Relaxed structures from a DFT study of a Ga vacancy near the interface of Al2O3 on GaN(0001)

They can include metastable forms and reference structures, such as a clean host or a free molecule. Learned potentials proposed many of the starting structures, and made any amorphous part.

A periodic cell (Al52Ga74H4N75O79, charge +4, net moment 1 μB), relaxed in r2SCAN:
284
Lattice="11.4785 0 0 -0.4415 11.47 0 -0.3313 -0.3754 23.6772" pbc="T T T"
N 2.501 3.98 0.042
N 0.779 10.072 0.046
N 8.728 2.433 0.107
N 10.937 4.766 0.098
N 7.862 5.467 0.056
N 6.529 0.136 0.249
N 0.315 1.663 0.182
N 4.735 6.243 0.249
N 1.649 7.049 0.24
N 6.954 8.539 0.169
N 3.895 9.365 0.186
N 10.015 7.824 0.32
N 9.134 10.862 0.301
Ga 5.146 1.444 0.642
Ga 7.348 3.703 0.639
Ga 2.134 2.17 0.655
Ga 10.462 2.993 0.736
Ga 4.279 4.385 0.664
Ga 6.597 6.736 0.711
Ga 3.424 7.598 0.741
Ga 2.522 10.621 0.717
Ga 8.291 0.713 0.838
Ga 1.204 5.217 0.75
Ga 9.582 5.982 0.777
Ga 0.313 8.351 0.821
Ga 5.66 9.799 0.828
Ga 10.946 11.317 0.783
Ga 8.661 9.072 0.906
N 5.176 1.403 2.662
N 2.091 2.178 2.654
N 10.493 2.957 2.71
N 7.39 3.691 2.662
N 4.284 4.423 2.703
N 1.218 5.248 2.721
N 9.611 5.997 2.745
N 2.522 10.606 2.706
N 10.927 11.348 2.743
N 8.279 0.666 2.781
N 6.53 6.745 2.75
N 3.411 7.556 2.754
N 0.334 8.315 2.775
N 5.645 9.807 2.804
Ga 4.737 6.229 2.854
N 8.663 9.049 2.872
Ga 6.508 0.161 3.338
Ga 3.415 0.923 3.308
Ga 0.332 1.674 3.328
Ga 8.729 2.456 3.347
Ga 5.649 3.169 3.275
Ga 2.508 3.946 3.307
Ga 7.847 5.45 3.297
Ga 3.849 9.361 3.336
Ga 10.934 4.727 3.358
Ga 1.64 7.021 3.352
Ga 10.039 7.78 3.373
Ga 6.908 8.494 3.44
Ga 0.775 10.101 3.384
Ga 9.158 10.857 3.393
N 8.025 5.338 5.225
N 6.534 0.163 5.305
N 3.421 0.956 5.289
N 0.328 1.676 5.303
N 8.748 2.441 5.322
N 5.665 3.199 5.263
N 2.522 3.983 5.288
N 10.964 4.74 5.332
N 1.656 7.034 5.322
N 10.044 7.796 5.345
N 3.854 9.394 5.308
N 0.77 10.101 5.343
N 9.157 10.839 5.355
N 6.886 8.423 5.532
Ga 5.19 1.398 5.944
Ga 11.37 -0.091 5.997
Ga 8.302 0.665 5.974
Ga 2.058 2.167 5.972
Ga 10.511 2.956 5.974
Ga 7.417 3.686 5.955
Ga 4.241 4.153 5.989
Ga 1.223 5.258 5.998
Ga 9.656 6.023 5.972
Ga 0.299 8.342 5.997
Ga 8.788 9.077 6.044
Ga 5.561 9.952 6.011
Ga 2.494 10.691 5.978
Ga 3.178 7.828 6.054
N 6.247 7.366 6.165
N 6.364 7.221 7.427
N 4.341 4.54 7.819
N -0.053 -0.072 7.947
N 8.306 0.674 7.921
N 5.18 1.486 7.88
N 2.113 2.228 7.923
N 10.537 2.967 7.935
N 7.426 3.744 7.892
N 9.638 6.046 7.915
N 3.41 7.617 7.897
N 0.357 8.327 7.94
N 5.618 9.957 7.916
N 2.536 10.654 7.916
N 1.241 5.282 7.951
N 8.824 9.128 7.959
Ga 4.748 6.33 8.398
Ga 5.66 3.241 8.533
Ga 7.037 8.797 8.53
Ga 6.524 0.271 8.594
Ga 3.427 0.956 8.602
Ga 8.786 2.423 8.567
Ga 2.564 3.994 8.57
Ga 10.962 4.739 8.606
Ga 1.653 7.069 8.625
Ga 10.095 7.811 8.644
Ga 3.864 9.428 8.588
Ga 0.796 10.105 8.642
Ga 9.239 10.923 8.626
Ga 0.369 1.683 8.653
Ga 8.081 5.333 8.667
N 4.847 6.352 10.299
N 5.653 3.272 10.423
N 7.012 8.691 10.418
N 6.504 0.278 10.516
N 3.414 0.941 10.536
N 8.764 2.471 10.484
N 2.635 4.005 10.498
N 7.846 5.547 10.519
N 3.871 9.399 10.488
N 0.368 1.655 10.627
N 10.901 4.759 10.557
N 1.727 7.046 10.567
N 10.097 7.766 10.565
N 0.816 10.034 10.587
N 9.238 10.91 10.552
Ga 1.252 5.235 11.041
Ga 7.406 3.711 11.087
Ga 4.414 4.59 11.058
Ga 6.542 6.902 11.065
Ga 3.527 7.603 11.075
Ga 8.805 9.132 11.131
Ga 5.648 9.95 11.086
Ga 8.299 0.687 11.217
Ga 5.152 1.537 11.194
Ga 2.147 2.231 11.224
Ga 10.502 2.94 11.18
Ga 2.546 10.63 11.239
Ga -0.044 -0.177 11.345
Ga 9.59 6.044 11.337
Ga 0.369 8.262 11.304
H 8.318 0.633 12.743
O 1.111 5.054 12.847
O 6.635 7.412 12.808
O 3.944 7.495 12.847
O 4.782 1.979 12.937
O 7.335 3.374 12.88
O 4.825 4.81 12.87
O 9.101 8.974 12.937
O 5.355 10.013 12.88
O 1.847 2.48 13.033
O 10.408 3.022 13.087
O 9.058 6.126 13.14
O -0.223 10.726 13.116
O 2.571 10.83 13.095
O 0.243 7.857 13.167
Al 8.177 7.681 13.698
Al 5.616 3.328 13.756
Al 0.521 3.616 13.819
Al 5.333 8.396 13.817
Al 8.739 2.908 13.916
Al 4.067 6.066 13.909
Al 0.864 6.4 13.974
Al 4.172 10.904 13.96
Al 10.591 9.221 14.117
Al 1.153 11.133 14.361
Al 2.866 2.404 14.512
O 2.475 6.208 14.741
O 8.672 1.33 14.756
O -0.256 5.231 14.843
O 6.985 8.632 14.849
Al 9.368 5.736 14.945
O 5.554 0.491 15
O 4.131 3.64 14.962
O 5.119 6.868 15.042
O 4.276 9.424 14.967
O 9.645 7.63 15.102
O 3.077 0.736 15.192
O 0.45 0.775 15.239
O 6.67 2.986 15.215
O 8.987 4.029 15.196
O 0.712 9.588 15.237
O 9.456 10.268 15.238
O 1.395 3.144 15.346
Al 10.17 0.528 15.409
Al 7.042 1.18 15.596
O 7.556 5.962 15.658
Al 7.968 9.659 15.949
Al 6.518 7.332 16.138
Al 7.459 4.239 16.282
Al 4.519 0.854 16.497
Al 2.477 6.534 16.483
O 7.253 11.106 16.566
Al 0.65 2.039 16.66
Al 4.319 3.982 16.705
Al -0.092 5.156 16.653
Al 4.105 9.188 16.663
O 10.335 1.568 16.827
O 0.759 6.679 16.763
O 2.654 8.233 16.856
Al 0.964 8.966 16.881
O 9.771 5.836 16.974
Al 9.597 7.617 17.043
O 7.959 8.288 17.091
O 6.153 1.463 17.206
O 3.801 2.381 17.248
O 5.9 4.549 17.332
O 3.183 5.214 17.411
O 5.34 8.063 17.355
O 10.739 8.904 17.442
O 0.148 3.669 17.532
O 3.994 10.773 17.467
O 8.483 3.846 17.779
Al 7.116 0.362 18.083
Al 9.474 2.449 18.052
O 1.531 1.436 18.156
O 1.538 9.819 18.464
Al 9.049 5.367 18.715
O 8.471 1.164 18.775
Al 3.252 2.301 18.929
O 9.67 7.203 19.021
Al 5.87 4.635 19.147
Al 5.063 7.674 19.06
Al 10.276 9.337 19.108
Al 1.536 -0.04 19.186
O 5.901 10.784 19.263
O -0.632 11.048 19.282
Al 0.304 3.474 19.383
O 2.149 3.676 19.439
Al 2.908 5.335 19.378
O 4.631 6.006 19.419
O 1.626 6.638 19.433
O 8.688 10.121 19.407
Al 4.092 10.649 19.366
O 10.533 2.219 19.479
O 10.668 4.949 19.523
O 3.742 8.805 19.469
O 3.389 0.592 19.605
O 4.806 3.265 19.648
Al 9.861 0.508 19.691
O 7.496 5.203 19.709
Al 1.925 8.442 19.652
Al -0.232 6.676 19.852
Al 7.108 9.681 19.876
O 6.479 8.089 19.959
O 0.087 8.514 20.098
O 1.572 -0.302 21.136
O 6.714 2.054 21.348
O 0.505 3.585 21.317
O 3.017 5.167 21.334
O 3.98 10.621 21.34
O 9.331 0.626 21.43
Al 5.225 2.917 21.487
O 2.022 8.622 21.486
Al 3.157 0.448 21.647
O 3.417 2.275 21.563
O 8.926 3.843 21.583
O 5.778 4.749 21.587
Al 7.575 5.112 21.615
O 10.775 6.328 21.597
O 7.221 9.748 21.657
Al 2.22 3.627 21.785
O 7.999 6.898 21.752
O 4.822 7.617 21.795
O 10.015 9.252 21.782
Al 0.458 9.575 21.755
Al 8.333 2.114 21.883
Al 10.579 4.51 21.861
Al 6.618 8.058 21.875
Al 4.464 5.879 22.006
Al 3.656 8.995 21.978
Al 8.751 10.466 22.141
Al 9.603 7.524 22.157
H -0.045 1.263 22.837
H 6.235 -0.286 22.904
H 1.296 6.708 22.895
N 3.077 0.496 23.647
N 5.26 2.822 23.66

A periodic cell (Al52Ga74H4N75O79, net moment 1 μB), relaxed in r2SCAN:
284
Lattice="11.4785 0 0 -0.4415 11.47 0 -0.3313 -0.3754 23.6772" pbc="T T T"
N 7.859 5.496 0.037
N 0.791 10.088 0.036
N 8.737 2.454 0.109
N 2.519 4.004 0.076
N 10.951 4.785 0.123
N 6.96 8.552 0.15
N 6.538 0.168 0.235
N 0.331 1.687 0.193
N 4.745 6.263 0.167
N 1.677 7.061 0.245
N 3.904 9.368 0.186
N 10.041 7.834 0.29
N 9.151 10.886 0.287
Ga 5.158 1.48 0.673
Ga 2.154 2.192 0.701
Ga 7.351 3.735 0.67
Ga 4.308 4.46 0.738
Ga 2.542 10.627 0.744
Ga 10.47 3.009 0.772
Ga 1.22 5.242 0.801
Ga 9.575 6.005 0.8
Ga 6.554 6.749 0.765
Ga 3.474 7.577 0.804
Ga 0.338 8.358 0.833
Ga 5.669 9.823 0.833
Ga 10.962 11.335 0.801
Ga 8.297 0.73 0.856
Ga 8.679 9.081 0.892
N 5.184 1.436 2.664
N 2.107 2.2 2.672
N 10.497 2.975 2.724
N 7.391 3.726 2.667
N 4.303 4.478 2.697
N 1.225 5.265 2.744
N 9.611 6.019 2.746
N 6.525 6.781 2.733
N 3.43 7.569 2.739
N 2.538 10.623 2.708
N 10.949 11.374 2.742
N 8.285 0.69 2.783
N 0.352 8.333 2.767
N 8.716 9.084 2.811
N 5.649 9.844 2.767
Ga 3.43 0.937 3.342
Ga 5.639 3.21 3.327
Ga 4.76 6.27 3.308
Ga 6.506 0.175 3.375
Ga 0.347 1.697 3.36
Ga 8.721 2.485 3.375
Ga 2.545 3.974 3.356
Ga 10.936 4.753 3.39
Ga 7.833 5.502 3.352
Ga 1.671 7.047 3.39
Ga 10.056 7.805 3.392
Ga 6.951 8.544 3.446
Ga 3.869 9.358 3.369
Ga 0.793 10.114 3.403
Ga 9.173 10.876 3.407
N 4.506 6.218 5.222
N 6.512 0.183 5.324
N 3.42 0.94 5.303
N 0.343 1.695 5.319
N 8.738 2.461 5.332
N 5.641 3.214 5.292
N 2.53 3.973 5.317
N 10.952 4.751 5.344
N 7.983 5.388 5.26
N 1.656 7.048 5.341
N 10.072 7.813 5.342
N 6.998 8.702 5.341
N 3.861 9.368 5.323
N 0.785 10.111 5.348
N 9.194 10.883 5.353
Ga 4.311 4.449 5.945
Ga 11.39 -0.081 5.997
Ga 8.287 0.668 5.967
Ga 5.183 1.439 5.955
Ga 2.096 2.194 5.978
Ga 10.504 2.967 5.981
Ga 7.39 3.722 5.974
Ga 1.23 5.263 5.99
Ga 9.624 6.046 5.983
Ga 3.408 7.613 5.973
Ga 0.341 8.332 5.994
Ga 8.745 9.079 5.991
Ga 5.63 9.856 5.979
Ga 2.542 10.638 5.979
N 8.295 0.669 7.921
N 5.175 1.457 7.901
N 2.099 2.203 7.939
N 10.522 2.954 7.943
N 7.416 3.733 7.912
N 4.317 4.507 7.873
N 9.625 6.026 7.924
N 3.423 7.586 7.904
N 0.351 8.318 7.946
N 8.783 9.101 7.936
N 5.628 9.896 7.92
N 2.535 10.634 7.928
N -0.068 -0.09 7.953
N 1.225 5.263 7.961
N 6.555 6.83 8.042
Ga 8.743 2.449 8.548
Ga 5.639 3.235 8.518
Ga 2.572 3.98 8.548
Ga 7.861 5.524 8.539
Ga 4.767 6.305 8.454
Ga 6.99 8.64 8.498
Ga 6.513 0.212 8.565
Ga 3.425 0.935 8.59
Ga 0.352 1.673 8.633
Ga 10.913 4.749 8.583
Ga 1.676 7.06 8.582
Ga 10.071 7.794 8.597
Ga 3.868 9.373 8.552
Ga 0.794 10.089 8.619
Ga 9.202 10.887 8.585
N 5.636 3.258 10.44
N 4.784 6.327 10.395
N 6.998 8.685 10.446
N 6.489 0.261 10.513
N 3.403 0.93 10.544
N 8.746 2.456 10.485
N 2.606 3.98 10.506
N 7.827 5.533 10.518
N 10.077 7.758 10.548
N 3.857 9.382 10.488
N 9.224 10.896 10.532
N 0.351 1.641 10.629
N 10.884 4.747 10.557
N 1.702 7.034 10.563
N 0.806 10.024 10.583
Ga 1.231 5.221 11.008
Ga 6.521 6.88 11.046
Ga 10.48 2.932 11.146
Ga 7.399 3.725 11.053
Ga 4.384 4.567 11.065
Ga 3.496 7.592 11.083
Ga 8.78 9.118 11.094
Ga 5.639 9.931 11.063
Ga 8.284 0.674 11.185
Ga 5.147 1.528 11.18
Ga 2.127 2.219 11.206
Ga 2.542 10.617 11.213
Ga 9.542 6.023 11.275
Ga 0.345 8.243 11.259
Ga -0.505 11.277 11.303
H 8.316 0.617 12.718
O 1.109 5.036 12.839
O 6.588 7.39 12.82
O 7.32 3.372 12.877
O 4.777 4.788 12.908
O 3.884 7.508 12.885
O 9.08 8.969 12.925
O 5.341 10 12.879
O 4.78 1.954 12.954
O 1.838 2.46 13.043
O 10.4 3.009 13.084
O 9.038 6.135 13.135
O -0.243 10.715 13.098
O 2.562 10.841 13.097
O 0.231 7.861 13.167
Al 5.607 3.323 13.744
Al 8.143 7.676 13.654
Al 0.515 3.596 13.793
Al 5.302 8.382 13.8
Al 8.733 2.907 13.885
Al 4.029 6.068 13.917
Al 0.841 6.385 13.94
Al 4.173 10.892 13.94
Al 10.574 9.207 14.073
Al 1.137 11.148 14.309
Al 2.857 2.409 14.516
O 8.655 1.337 14.755
O -0.286 5.238 14.829
O 2.43 6.206 14.762
O 6.97 8.622 14.848
Al 9.342 5.741 14.914
O 5.535 0.474 15.01
O 4.12 3.619 14.992
O 4.256 9.419 14.972
O 5.088 6.859 15.057
O 9.654 7.629 15.104
O 0.42 0.792 15.174
O 3.045 0.755 15.221
O 6.648 2.984 15.228
O 8.977 4.022 15.185
O 0.716 9.634 15.236
O 9.445 10.251 15.219
Al 10.148 0.508 15.37
O 1.368 3.152 15.358
Al 7.023 1.18 15.59
O 7.531 5.945 15.653
Al 7.961 9.644 15.939
Al 6.503 7.322 16.124
Al 7.461 4.226 16.289
Al 4.499 0.847 16.498
Al 2.422 6.501 16.509
Al 0.631 1.983 16.632
Al -0.156 5.074 16.633
O 7.252 11.096 16.557
Al 4.343 3.973 16.724
Al 4.073 9.164 16.662
O 10.33 1.449 16.842
O 2.59 8.224 16.849
O 0.745 6.512 16.897
Al 0.977 9.103 16.892
O 9.731 5.831 16.963
Al 9.621 7.617 17.02
O 7.97 8.277 17.081
O 6.146 1.445 17.207
O 3.814 2.377 17.276
O 5.329 8.058 17.349
O 5.921 4.532 17.369
O 3.226 5.221 17.415
O 10.767 8.909 17.437
O -0.004 3.563 17.507
O 3.977 10.759 17.459
O 8.502 3.824 17.773
Al 9.555 2.461 18.027
Al 7.143 0.37 18.077
O 1.512 1.401 18.119
O 1.555 9.861 18.477
Al 9.057 5.366 18.697
O 8.491 1.19 18.758
Al 3.289 2.323 18.961
O 9.694 7.23 19.006
Al 5.069 7.681 19.063
Al 10.265 9.308 19.119
Al 1.529 -0.017 19.208
Al 5.888 4.641 19.198
O 2.13 3.683 19.349
O 5.903 10.799 19.253
O -0.634 11.026 19.309
Al 0.305 3.476 19.385
O 10.703 4.966 19.449
Al 2.924 5.325 19.375
O 4.644 6.016 19.423
O 3.745 8.817 19.425
O 8.676 10.127 19.355
Al 4.088 10.659 19.359
O 10.56 2.202 19.502
O 1.67 6.647 19.46
O 3.392 0.608 19.599
Al 9.858 0.505 19.681
O 4.801 3.274 19.668
O 7.531 5.211 19.705
Al 1.941 8.451 19.652
Al -0.199 6.672 19.819
O 6.496 8.098 19.938
Al 7.108 9.691 19.868
O 0.111 8.508 20.081
O 1.576 -0.276 21.139
O 6.729 2.087 21.337
O 0.53 3.626 21.31
O 3.039 5.138 21.303
O 3.976 10.627 21.325
O 9.319 0.63 21.414
Al 5.235 2.938 21.549
O 5.801 4.772 21.53
O 2.037 8.655 21.472
O 3.399 2.288 21.551
O 8.958 3.858 21.58
Al 7.598 5.132 21.648
O 10.78 6.32 21.559
O 7.235 9.761 21.638
Al 3.161 0.461 21.678
O 8.017 6.921 21.726
O 4.826 7.644 21.743
O 10.02 9.265 21.739
Al 0.472 9.595 21.766
Al 8.343 2.133 21.898
Al 2.229 3.644 21.865
Al 10.603 4.52 21.918
Al 6.628 8.07 21.889
Al 4.474 5.897 21.98
Al 3.663 9.008 22.01
Al 9.624 7.528 22.142
Al 8.759 10.479 22.146
H -0.023 1.29 22.848
H 6.244 -0.239 22.891
H 1.336 6.71 22.902
N 5.258 2.86 23.642
N 3.089 0.511 23.652

A periodic cell (Al52Ga74H4N75O79, charge +2, net moment 1 μB), relaxed in r2SCAN:
284
Lattice="11.4785 0 0 -0.4415 11.47 0 -0.3313 -0.3754 23.6772" pbc="T T T"
N 0.779 10.082 0.039
N 8.723 2.433 0.102
N 2.507 3.989 0.068
N 10.937 4.771 0.112
N 0.31 1.674 0.195
N 4.708 6.251 0.172
N 1.651 7.05 0.249
N 6.941 8.552 0.166
N 3.898 9.354 0.207
N 6.52 0.144 0.268
N 10.022 7.841 0.313
N 9.132 10.861 0.308
N 7.826 5.491 0.584
Ga 5.131 1.454 0.673
Ga 2.138 2.179 0.693
Ga 7.307 3.648 0.654
Ga 4.289 4.447 0.749
Ga 2.53 10.615 0.745
Ga 10.455 2.996 0.768
Ga 1.217 5.225 0.795
Ga 9.648 6.023 0.819
Ga 6.446 6.809 0.808
Ga 3.442 7.564 0.825
Ga 0.332 8.362 0.836
Ga 10.948 11.322 0.803
Ga 8.283 0.705 0.863
Ga 8.645 9.066 0.933
Ga 5.652 9.804 0.883
N 5.166 1.391 2.674
N 2.088 2.18 2.668
N 10.478 2.961 2.729
N 7.354 3.61 2.713
N 4.287 4.452 2.703
N 1.207 5.247 2.744
Ga 7.806 5.455 2.711
N 2.527 10.601 2.712
N 10.928 11.356 2.75
N 8.272 0.658 2.797
N 9.638 6.017 2.822
N 6.448 6.78 2.798
N 3.404 7.55 2.751
N 0.33 8.327 2.773
N 5.663 9.787 2.845
N 8.666 9.049 2.88
Ga 3.405 0.913 3.336
Ga 5.591 3.172 3.323
Ga 6.492 0.141 3.387
Ga 0.336 1.681 3.356
Ga 8.719 2.443 3.374
Ga 2.529 3.955 3.355
Ga 10.935 4.729 3.396
Ga 4.702 6.237 3.435
Ga 1.653 7.034 3.394
Ga 10.053 7.807 3.408
Ga 3.848 9.327 3.384
Ga 0.784 10.105 3.4
Ga 9.16 10.856 3.406
Ga 6.929 8.454 3.543
N 6.515 0.116 5.347
N 3.398 0.924 5.3
N 0.315 1.693 5.319
N 8.733 2.462 5.338
N 5.597 3.187 5.288
N 2.493 3.944 5.313
N 4.601 6.237 5.295
N 1.606 7.049 5.341
N 3.848 9.346 5.336
N 0.773 10.125 5.347
N 10.898 4.75 5.357
N 10.068 7.854 5.359
N 9.171 10.871 5.36
N 6.975 8.388 5.622
Ga 4.28 4.522 5.908
Ga 3.423 7.536 5.926
Ga 11.387 -0.073 6.008
Ga 8.276 0.631 5.992
Ga 5.143 1.382 5.958
Ga 2.081 2.189 5.98
Ga 10.506 2.96 6.008
Ga 7.29 3.444 6.027
Ga 1.252 5.262 5.986
Ga 0.381 8.362 6.009
Ga 5.582 9.812 6.035
Ga 2.535 10.623 5.984
Ga 9.845 6.147 6.072
Ga 8.792 9.114 6.055
N 7.044 7.079 6.252
N 6.668 7.002 7.64
N 8.297 0.708 7.932
N 5.18 1.483 7.894
N 2.106 2.227 7.937
N 7.418 3.799 7.868
N 4.328 4.543 7.851
N 9.643 6.063 7.937
N 3.425 7.62 7.881
N 2.536 10.658 7.928
N -0.059 -0.061 7.958
N 10.53 2.978 7.951
N 1.226 5.285 7.952
N 0.363 8.344 7.954
N 8.813 9.155 7.975
N 5.624 9.938 7.953
Ga 4.793 6.358 8.342
Ga 5.611 3.269 8.508
Ga 2.585 4.007 8.54
Ga 7.86 5.597 8.496
Ga 7.015 8.746 8.54
Ga 6.51 0.254 8.587
Ga 3.423 0.956 8.596
Ga 0.373 1.696 8.649
Ga 8.764 2.484 8.56
Ga 10.939 4.758 8.607
Ga 1.696 7.08 8.581
Ga 10.1 7.85 8.64
Ga 3.853 9.393 8.559
Ga 0.803 10.117 8.636
Ga 9.225 10.945 8.624
N 4.848 6.37 10.292
N 5.655 3.284 10.411
N 7.83 5.583 10.446
N 7.015 8.709 10.445
N 6.504 0.287 10.521
N 3.412 0.953 10.54
N 8.753 2.498 10.473
N 2.628 4.011 10.492
N 3.866 9.409 10.487
N 0.366 1.67 10.629
N 10.896 4.774 10.557
N 1.725 7.056 10.555
N 10.095 7.79 10.563
N 0.815 10.051 10.59
N 9.232 10.936 10.557
Ga 7.407 3.768 11.032
Ga 4.411 4.614 11.017
Ga 1.252 5.246 11.008
Ga 3.53 7.605 11.048
Ga 6.537 6.909 11.05
Ga 8.798 9.153 11.115
Ga 5.643 9.956 11.066
Ga 8.29 0.718 11.195
Ga 5.156 1.555 11.172
Ga 2.147 2.25 11.209
Ga 10.495 2.957 11.15
Ga 2.552 10.641 11.223
Ga -0.046 -0.161 11.325
Ga 9.553 6.051 11.265
Ga 0.375 8.268 11.275
H 8.328 0.706 12.726
O 7.33 3.41 12.846
O 1.125 5.049 12.828
O 6.618 7.397 12.811
O 3.922 7.498 12.844
O 4.796 1.968 12.931
O 4.799 4.81 12.858
O 9.094 8.991 12.931
O 5.366 9.998 12.876
O 1.835 2.474 13.038
O 10.403 3.014 13.068
O 9.049 6.142 13.105
O -0.228 10.734 13.106
O 2.577 10.85 13.099
O 0.248 7.877 13.164
Al 5.612 3.338 13.709
Al 8.168 7.686 13.66
Al 0.512 3.615 13.787
Al 5.322 8.375 13.794
Al 8.728 2.895 13.863
Al 4.043 6.066 13.894
Al 0.859 6.399 13.932
Al 4.189 10.875 13.932
Al 10.592 9.225 14.081
Al 1.151 11.165 14.323
Al 2.842 2.42 14.514
O 2.451 6.221 14.744
O 8.66 1.335 14.757
O -0.274 5.234 14.797
O 6.981 8.622 14.841
O 4.108 3.642 14.944
Al 9.359 5.734 14.889
O 5.526 0.472 15
O 5.105 6.855 15.036
O 4.266 9.405 14.961
O 8.982 4.019 15.149
O 9.663 7.626 15.08
O 0.423 0.805 15.183
O 3.032 0.771 15.223
O 6.652 2.971 15.182
O 0.726 9.644 15.236
O 9.455 10.253 15.228
Al 10.153 0.511 15.378
O 1.361 3.173 15.358
Al 7.019 1.173 15.578
O 7.549 5.947 15.633
Al 7.965 9.646 15.937
Al 6.515 7.318 16.112
Al 7.463 4.217 16.232
Al 4.495 0.846 16.487
Al 2.437 6.513 16.492
Al 0.629 1.991 16.639
Al -0.116 5.063 16.597
O 7.24 11.091 16.55
Al 4.303 3.976 16.672
Al 4.088 9.164 16.654
O 2.603 8.23 16.848
O 10.333 1.447 16.855
O 9.762 5.822 16.919
O 0.756 6.521 16.857
Al 0.99 9.103 16.889
Al 9.637 7.614 16.991
O 7.984 8.27 17.069
O 6.142 1.449 17.196
O 3.803 2.384 17.251
O 5.895 4.525 17.274
O 5.34 8.051 17.343
O 3.213 5.219 17.405
O 10.778 8.902 17.428
O 0.012 3.574 17.512
O 3.978 10.758 17.453
O 8.497 3.812 17.727
Al 9.524 2.44 18.027
Al 7.122 0.356 18.07
O 1.518 1.415 18.138
O 1.554 9.854 18.484
Al 9.086 5.363 18.599
O 8.469 1.172 18.763
Al 3.248 2.308 18.93
O 9.687 7.202 18.976
Al 5.838 4.627 19.057
Al 5.073 7.675 19.057
Al 10.271 9.318 19.098
Al 1.527 -0.023 19.214
O 5.899 10.773 19.251
O -0.64 11.034 19.298
Al 0.29 3.469 19.381
O 2.119 3.68 19.362
Al 2.914 5.319 19.371
O 4.648 6.002 19.402
O 3.743 8.801 19.429
O 8.678 10.111 19.37
Al 4.081 10.645 19.358
O 10.527 2.207 19.509
O 10.668 4.95 19.468
O 7.487 5.232 19.546
O 1.651 6.635 19.462
O 3.391 0.602 19.599
Al 9.843 0.495 19.684
O 4.799 3.291 19.652
Al 1.934 8.441 19.656
Al -0.22 6.668 19.817
Al 7.107 9.669 19.871
O 6.502 8.066 19.954
O 0.093 8.505 20.083
O 1.568 -0.288 21.138
O 6.714 2.084 21.318
O 0.512 3.625 21.311
O 3.06 5.121 21.299
Al 7.591 5.137 21.326
O 3.968 10.614 21.331
O 9.304 0.617 21.423
O 3.4 2.281 21.547
Al 5.222 2.937 21.521
O 2.027 8.64 21.48
O 8.889 3.9 21.594
O 5.859 4.781 21.6
O 10.753 6.322 21.563
O 7.233 9.727 21.648
Al 3.156 0.452 21.669
Al 2.221 3.634 21.849
O 7.982 6.832 21.784
O 4.817 7.63 21.756
O 10.002 9.241 21.762
Al 0.461 9.581 21.763
Al 8.319 2.116 21.89
Al 10.581 4.525 21.898
Al 6.607 8.048 21.902
Al 4.48 5.885 21.992
Al 3.653 8.998 22.022
Al 9.598 7.514 22.162
Al 8.747 10.461 22.158
H 6.22 -0.294 22.924
H -0.044 1.275 22.85
H 1.32 6.706 22.906
N 3.071 0.497 23.65
N 5.231 2.837 23.638
